Relaxed structures: Ra3Sr3S2O4

In Ra3Sr3S2O4, every S atom was replaced by Se or Te. Each began in the structure of Ra3Sr3S2O4, and the atoms and the lattice relaxed within its symmetry.

Ra3Sr3Se2O4 (P-1), relaxed in PBEsol:
{"group": "P-1", "cell": {"a": 6.579, "b": 6.836, "c": 7.824, "alpha": 75.95, "beta": 70.71, "gamma": 77.17}, "sites": [["O", "2i", 0.1625, 0.2178, 0.7177], ["O", "2i", 0.3168, 0.6899, 0.4392], ["Ra", "1f", 0.5, 0, 0.5], ["Ra", "2i", 0.2082, 0.8783, 0.1366], ["Se", "2i", 0.3026, 0.3221, 0.1608], ["Sr", "1g", 0, 0.5, 0.5], ["Sr", "2i", 0.3413, 0.4721, 0.7374]]}

Ra3Sr3Te2O4 (P-1), relaxed in PBEsol:
{"group": "P-1", "cell": {"a": 6.481, "b": 7.071, "c": 8.256, "alpha": 83.44, "beta": 74.06, "gamma": 80.03}, "sites": [["O", "2i", 0.1765, 0.2501, 0.6652], ["O", "2i", 0.3164, 0.6819, 0.4427], ["Ra", "1f", 0.5, 0, 0.5], ["Ra", "2i", 0.1793, 0.8282, 0.1696], ["Sr", "1g", 0, 0.5, 0.5], ["Sr", "2i", 0.3547, 0.4871, 0.7161], ["Te", "2i", 0.2745, 0.3051, 0.1365]]}

Ra3Sr3Se2O4 (P-1), held on the lattice of Ra3Sr3S2O4, relaxed in r2SCAN:
{"group": "P-1", "cell": {"a": 6.93, "b": 7.05, "c": 7.159, "alpha": 80.32, "beta": 62.26, "gamma": 71.63}, "sites": [["O", "2i", 0.1193, 0.265, 0.7702], ["O", "2i", 0.2598, 0.7252, 0.4964], ["Ra", "1f", 0.5, 0, 0.5], ["Ra", "2i", 0.1185, 0.9719, 0.2022], ["Se", "2i", 0.4126, 0.2768, 0.1431], ["Sr", "1g", 0, 0.5, 0.5], ["Sr", "2i", 0.3322, 0.4759, 0.773]]}

Ra3Sr3Se2O4 (P-1), held on the lattice of Ra3Sr3S2O4, relaxed in PBEsol:
{"group": "P-1", "cell": {"a": 6.864, "b": 6.976, "c": 7.079, "alpha": 80.34, "beta": 62.11, "gamma": 71.56}, "sites": [["O", "2i", 0.1183, 0.2653, 0.7711], ["O", "2i", 0.2607, 0.7254, 0.4945], ["Ra", "1f", 0.5, 0, 0.5], ["Ra", "2i", 0.1182, 0.9729, 0.2023], ["Se", "2i", 0.4139, 0.2767, 0.1419], ["Sr", "1g", 0, 0.5, 0.5], ["Sr", "2i", 0.3312, 0.4771, 0.774]]}
